Relaxed structures from a DFT study of Si at the Σ17 (530)[001] symmetric tilt grain boundary in bcc Mo

They can include metastable forms and reference structures, such as a clean host or a free molecule. Learned potentials proposed many of the starting structures, and made any amorphous part.

A slab (144 Mo and 1 Si atoms), relaxed in r2SCAN with the first 24 atoms held:
145
Lattice="9.4523 0 0 4.7262 9.186 0 0 0 38.2" pbc="T T F"
Mo 6.023 6.921 17.161
Mo 9.173 6.921 17.161
Mo 12.324 6.921 17.161
Mo 4.504 4.785 17.497
Mo 7.655 4.785 17.497
Mo 10.805 4.785 17.497
Mo 2.467 2.535 18.453
Mo 5.617 2.535 18.453
Mo 8.768 2.535 18.453
Mo 0.922 0.34 18.576
Mo 4.073 0.34 18.576
Mo 7.224 0.34 18.576
Mo 3.309 4.919 19.626
Mo 6.46 4.919 19.626
Mo 9.611 4.919 19.626
Mo 4.865 7.111 19.786
Mo 8.016 7.111 19.786
Mo 11.166 7.111 19.786
Mo 2.136 0.156 20.697
Mo 5.287 0.156 20.697
Mo 8.438 0.156 20.697
Mo 3.657 2.296 21.05
Mo 6.808 2.296 21.05
Mo 9.958 2.296 21.05
Mo 4.354 4.059 6.493
Mo 7.505 4.058 6.493
Mo 10.655 4.058 6.493
Mo 2.773 2.102 6.913
Mo 5.924 2.102 6.913
Mo 9.075 2.102 6.913
Mo 5.922 9.108 7.472
Mo 9.073 9.108 7.472
Mo 12.224 9.108 7.472
Mo 4.345 6.979 7.935
Mo 7.496 6.98 7.935
Mo 10.647 6.98 7.935
Mo 2.772 4.779 8.417
Mo 5.923 4.779 8.417
Mo 9.074 4.779 8.417
Mo 4.349 2.587 9.037
Mo 7.499 2.586 9.037
Mo 10.65 2.586 9.037
Mo 2.77 0.433 9.541
Mo 5.921 0.433 9.541
Mo 9.071 0.433 9.541
Mo 5.922 7.448 10.056
Mo 9.073 7.448 10.056
Mo 12.224 7.448 10.056
Mo 4.35 5.302 10.604
Mo 7.501 5.302 10.604
Mo 10.652 5.302 10.604
Mo 2.771 3.144 11.171
Mo 5.922 3.144 11.171
Mo 9.072 3.144 11.171
Mo 1.195 0.974 11.715
Mo 4.346 0.974 11.715
Mo 7.497 0.974 11.715
Mo 4.346 8.01 12.23
Mo 7.497 8.01 12.23
Mo 10.648 8.01 12.23
Mo 5.926 5.857 12.777
Mo 9.076 5.857 12.777
Mo 12.227 5.857 12.777
Mo 4.348 3.685 13.319
Mo 7.499 3.685 13.319
Mo 10.65 3.685 13.319
Mo 2.765 1.529 13.872
Mo 5.916 1.53 13.872
Mo 9.067 1.529 13.872
Mo 5.919 8.548 14.403
Mo 9.07 8.548 14.403
Mo 12.22 8.548 14.403
Mo 4.373 6.406 14.928
Mo 7.524 6.406 14.928
Mo 10.674 6.406 14.928
Mo 2.802 4.208 15.452
Mo 5.952 4.208 15.453
Mo 9.103 4.208 15.453
Mo 1.131 2.083 16.062
Mo 4.282 2.083 16.062
Mo 7.433 2.083 16.062
Mo 7.426 9.074 16.516
Mo 10.577 9.074 16.515
Mo 13.728 9.074 16.516
Mo 5.074 4.443 21.68
Mo 8.224 4.442 21.681
Mo 11.375 4.442 21.681
Mo 3.503 6.641 22.146
Mo 6.654 6.64 22.145
Mo 9.805 6.639 22.149
Mo 5.165 8.767 22.747
Mo 8.315 8.765 22.745
Mo 11.467 8.764 22.745
Mo 2.011 1.774 23.276
Mo 5.162 1.776 23.277
Mo 8.314 1.774 23.277
Mo 3.559 3.92 23.799
Mo 6.713 3.92 23.8
Mo 9.862 3.918 23.802
Mo 5.134 6.084 24.329
Mo 8.285 6.084 24.332
Mo 11.434 6.085 24.332
Mo 6.716 8.239 24.884
Mo 9.866 8.237 24.883
Mo 13.017 8.239 24.885
Mo 3.566 1.223 25.422
Mo 6.718 1.223 25.423
Mo 9.868 1.226 25.427
Mo 1.989 3.384 25.972
Mo 5.138 3.388 25.973
Mo 8.289 3.384 25.971
Mo 3.561 5.536 26.494
Mo 6.714 5.535 26.494
Mo 9.864 5.526 26.493
Mo 5.137 7.701 27.037
Mo 8.289 7.696 27.041
Mo 11.437 7.694 27.039
Mo 2.001 0.679 27.59
Mo 5.142 0.664 27.583
Mo 8.283 0.679 27.59
Mo 3.577 2.822 28.128
Mo 6.7 2.82 28.129
Mo 9.863 2.819 28.146
Mo 5.138 5.008 28.677
Mo 8.288 4.978 28.683
Mo 11.438 4.979 28.683
Mo 9.867 7.12 29.176
Mo 13.006 7.148 29.184
Mo 6.726 7.15 29.185
Mo 0.415 0.135 29.751
Mo 3.577 0.144 29.783
Mo 6.703 0.14 29.782
Mo 5.139 2.356 30.218
Mo 2.047 2.327 30.283
Mo 8.23 2.33 30.289
Mo 3.562 4.505 30.74
Mo 6.716 4.502 30.745
Mo 9.863 4.444 30.815
Mo 8.314 6.634 31.284
Mo 11.419 6.637 31.29
Mo 5.142 6.689 31.285
Mo 9.867 8.58 31.736
Mo 6.697 8.749 31.724
Mo 13.042 8.74 31.722
Si 9.865 1.606 32.055

A slab (143 Mo and 1 Si atoms), relaxed in r2SCAN with the first 24 atoms held:
144
Lattice="9.4523 0 0 4.7262 9.186 0 0 0 38.2" pbc="T T F"
Mo 6.023 6.921 17.161
Mo 9.173 6.921 17.161
Mo 12.324 6.921 17.161
Mo 4.504 4.785 17.497
Mo 7.655 4.785 17.497
Mo 10.805 4.785 17.497
Mo 2.467 2.535 18.453
Mo 5.617 2.535 18.453
Mo 8.768 2.535 18.453
Mo 0.922 0.34 18.576
Mo 4.073 0.34 18.576
Mo 7.224 0.34 18.576
Mo 3.309 4.919 19.626
Mo 6.46 4.919 19.626
Mo 9.611 4.919 19.626
Mo 4.865 7.111 19.786
Mo 8.016 7.111 19.786
Mo 11.166 7.111 19.786
Mo 2.136 0.156 20.697
Mo 5.287 0.156 20.697
Mo 8.438 0.156 20.697
Mo 3.657 2.296 21.05
Mo 6.808 2.296 21.05
Mo 9.958 2.296 21.05
Mo 4.354 4.059 6.493
Mo 7.504 4.059 6.493
Mo 10.655 4.059 6.493
Mo 2.773 2.102 6.913
Mo 5.924 2.102 6.913
Mo 9.075 2.102 6.913
Mo 5.922 9.109 7.471
Mo 9.073 9.109 7.471
Mo 12.224 9.108 7.471
Mo 4.345 6.98 7.935
Mo 7.496 6.98 7.935
Mo 10.647 6.98 7.935
Mo 2.772 4.779 8.416
Mo 5.923 4.779 8.416
Mo 9.074 4.779 8.416
Mo 4.349 2.587 9.037
Mo 7.499 2.587 9.037
Mo 10.65 2.587 9.037
Mo 2.77 0.434 9.54
Mo 5.921 0.434 9.54
Mo 9.071 0.434 9.54
Mo 5.922 7.449 10.056
Mo 9.073 7.449 10.056
Mo 12.224 7.449 10.056
Mo 4.35 5.303 10.603
Mo 7.501 5.303 10.603
Mo 10.652 5.303 10.603
Mo 2.771 3.145 11.171
Mo 5.921 3.145 11.171
Mo 9.072 3.145 11.171
Mo 1.195 0.975 11.715
Mo 4.346 0.975 11.714
Mo 7.497 0.975 11.715
Mo 4.346 8.01 12.23
Mo 7.497 8.01 12.23
Mo 10.647 8.01 12.23
Mo 5.926 5.857 12.777
Mo 9.076 5.857 12.777
Mo 12.227 5.857 12.777
Mo 4.348 3.686 13.319
Mo 7.499 3.686 13.319
Mo 10.65 3.686 13.319
Mo 2.765 1.53 13.872
Mo 5.916 1.53 13.872
Mo 9.067 1.53 13.872
Mo 5.919 8.549 14.403
Mo 9.07 8.549 14.403
Mo 12.22 8.549 14.403
Mo 4.373 6.406 14.928
Mo 7.524 6.406 14.927
Mo 10.674 6.407 14.928
Mo 2.801 4.209 15.453
Mo 5.952 4.208 15.453
Mo 9.103 4.208 15.453
Mo 1.131 2.084 16.062
Mo 4.281 2.083 16.062
Mo 7.432 2.083 16.062
Mo 7.425 9.075 16.515
Mo 10.576 9.075 16.516
Mo 13.727 9.075 16.516
Mo 5.073 4.441 21.679
Mo 8.224 4.442 21.68
Mo 11.374 4.442 21.68
Mo 9.806 6.641 22.145
Mo 3.503 6.64 22.151
Mo 6.656 6.641 22.151
Mo 5.164 8.763 22.74
Mo 8.315 8.768 22.747
Mo 11.467 8.769 22.747
Mo 2.012 1.774 23.277
Mo 5.163 1.776 23.279
Mo 8.316 1.775 23.277
Mo 3.561 3.919 23.8
Mo 6.713 3.919 23.799
Mo 9.863 3.925 23.798
Mo 5.135 6.083 24.331
Mo 8.286 6.084 24.329
Mo 11.435 6.085 24.329
Mo 6.717 8.241 24.889
Mo 9.867 8.237 24.884
Mo 13.017 8.241 24.89
Mo 3.569 1.228 25.43
Mo 6.72 1.228 25.428
Mo 9.87 1.23 25.416
Mo 1.99 3.379 25.966
Mo 5.139 3.382 25.973
Mo 8.287 3.381 25.97
Mo 3.565 5.532 26.492
Mo 6.713 5.531 26.49
Mo 9.865 5.541 26.507
Mo 5.139 7.703 27.038
Mo 8.291 7.699 27.034
Mo 11.442 7.701 27.035
Mo 1.986 0.672 27.59
Mo 5.145 0.667 27.576
Mo 8.302 0.67 27.592
Mo 9.867 2.823 28.144
Mo 3.569 2.827 28.152
Mo 6.709 2.827 28.151
Mo 5.138 4.981 28.675
Mo 8.286 4.991 28.656
Mo 11.444 4.991 28.656
Mo 6.712 7.135 29.177
Mo 13.024 7.135 29.178
Mo 9.866 7.176 29.216
Mo 3.54 0.168 29.747
Mo 0.415 0.152 29.813
Mo 6.742 0.169 29.752
Mo 5.144 2.286 30.267
Mo 1.972 2.38 30.258
Mo 8.312 2.381 30.262
Mo 9.862 4.442 30.749
Mo 3.569 4.471 30.753
Mo 6.711 4.472 30.753
Mo 8.279 6.604 31.243
Mo 11.461 6.61 31.235
Mo 5.143 6.679 31.281
Si 9.865 8.621 31.623
Mo 6.734 8.641 31.711
Mo 13.007 8.652 31.712

A slab (143 Mo and 1 Si atoms), relaxed in r2SCAN with the first 24 atoms held:
144
Lattice="9.4523 0 0 4.7262 9.186 0 0 0 38.2" pbc="T T F"
Mo 6.023 6.921 17.161
Mo 9.173 6.921 17.161
Mo 12.324 6.921 17.161
Mo 4.504 4.785 17.497
Mo 7.655 4.785 17.497
Mo 10.805 4.785 17.497
Mo 2.467 2.535 18.453
Mo 5.617 2.535 18.453
Mo 8.768 2.535 18.453
Mo 0.922 0.34 18.576
Mo 4.073 0.34 18.576
Mo 7.224 0.34 18.576
Mo 3.309 4.919 19.626
Mo 6.46 4.919 19.626
Mo 9.611 4.919 19.626
Mo 4.865 7.111 19.786
Mo 8.016 7.111 19.786
Mo 11.166 7.111 19.786
Mo 2.136 0.156 20.697
Mo 5.287 0.156 20.697
Mo 8.438 0.156 20.697
Mo 3.657 2.296 21.05
Mo 6.808 2.296 21.05
Mo 9.958 2.296 21.05
Mo 4.353 4.062 6.492
Mo 7.504 4.062 6.492
Mo 10.655 4.062 6.492
Mo 2.773 2.105 6.912
Mo 5.923 2.105 6.912
Mo 9.074 2.105 6.912
Mo 5.922 9.111 7.471
Mo 9.073 9.111 7.471
Mo 12.223 9.111 7.471
Mo 4.345 6.982 7.934
Mo 7.495 6.983 7.934
Mo 10.646 6.983 7.934
Mo 2.772 4.782 8.416
Mo 5.923 4.782 8.416
Mo 9.073 4.782 8.416
Mo 4.348 2.589 9.036
Mo 7.499 2.589 9.036
Mo 10.649 2.589 9.036
Mo 2.769 0.436 9.54
Mo 5.92 0.436 9.54
Mo 9.071 0.436 9.54
Mo 5.922 7.451 10.055
Mo 9.073 7.451 10.055
Mo 12.223 7.451 10.055
Mo 4.35 5.305 10.603
Mo 7.501 5.305 10.603
Mo 10.651 5.305 10.603
Mo 2.77 3.147 11.171
Mo 5.921 3.147 11.171
Mo 9.072 3.147 11.171
Mo 1.195 0.977 11.714
Mo 4.345 0.977 11.714
Mo 7.496 0.977 11.714
Mo 4.346 8.012 12.229
Mo 7.496 8.012 12.23
Mo 10.647 8.012 12.229
Mo 5.925 5.859 12.777
Mo 9.076 5.859 12.777
Mo 12.227 5.859 12.777
Mo 4.348 3.687 13.319
Mo 7.498 3.687 13.319
Mo 10.649 3.687 13.319
Mo 2.765 1.531 13.871
Mo 5.916 1.531 13.872
Mo 9.066 1.531 13.872
Mo 5.918 8.55 14.402
Mo 9.069 8.55 14.402
Mo 12.22 8.55 14.402
Mo 4.373 6.407 14.927
Mo 7.523 6.407 14.928
Mo 10.674 6.407 14.927
Mo 2.802 4.209 15.452
Mo 5.953 4.21 15.453
Mo 9.103 4.21 15.453
Mo 1.131 2.084 16.062
Mo 4.281 2.084 16.062
Mo 7.432 2.084 16.062
Mo 7.426 9.075 16.515
Mo 10.576 9.075 16.516
Mo 13.727 9.075 16.515
Mo 5.073 4.439 21.672
Mo 8.224 4.441 21.68
Mo 11.375 4.442 21.68
Mo 3.503 6.641 22.148
Mo 6.65 6.64 22.15
Mo 9.803 6.641 22.151
Mo 5.163 8.774 22.747
Mo 8.314 8.768 22.746
Mo 11.465 8.768 22.747
Mo 2.012 1.775 23.277
Mo 5.162 1.776 23.275
Mo 8.313 1.774 23.278
Mo 3.559 3.922 23.803
Mo 6.711 3.921 23.803
Mo 9.863 3.916 23.797
Mo 5.133 6.087 24.319
Mo 8.283 6.087 24.329
Mo 11.434 6.087 24.33
Mo 6.713 8.239 24.887
Mo 9.865 8.245 24.885
Mo 13.016 8.239 24.887
Mo 3.566 1.23 25.426
Mo 6.716 1.23 25.427
Mo 9.867 1.236 25.444
Mo 1.986 3.381 25.967
Mo 5.136 3.385 25.976
Mo 8.287 3.382 25.967
Mo 3.566 5.534 26.49
Mo 6.705 5.533 26.488
Mo 9.863 5.532 26.467
Mo 5.136 7.7 27.036
Mo 8.284 7.708 27.03
Mo 11.443 7.708 27.03
Mo 1.995 0.674 27.595
Mo 5.141 0.668 27.607
Mo 8.29 0.674 27.593
Mo 3.56 2.815 28.145
Mo 6.714 2.815 28.144
Mo 9.864 2.854 28.181
Mo 8.278 4.994 28.631
Mo 11.447 4.995 28.631
Mo 5.137 4.988 28.683
Mo 9.865 7.114 29.157
Mo 6.712 7.15 29.17
Mo 13.019 7.151 29.171
Mo 0.413 0.14 29.805
Mo 3.565 0.156 29.787
Mo 6.711 0.157 29.787
Mo 1.993 2.341 30.239
Mo 8.278 2.334 30.242
Mo 5.138 2.355 30.267
Mo 3.529 4.468 30.732
Mo 6.749 4.466 30.731
Si 9.857 4.453 30.748
Mo 8.303 6.666 31.228
Mo 11.423 6.667 31.23
Mo 5.139 6.669 31.302
Mo 6.708 8.593 31.743
Mo 13.026 8.591 31.742
Mo 9.867 8.682 31.689
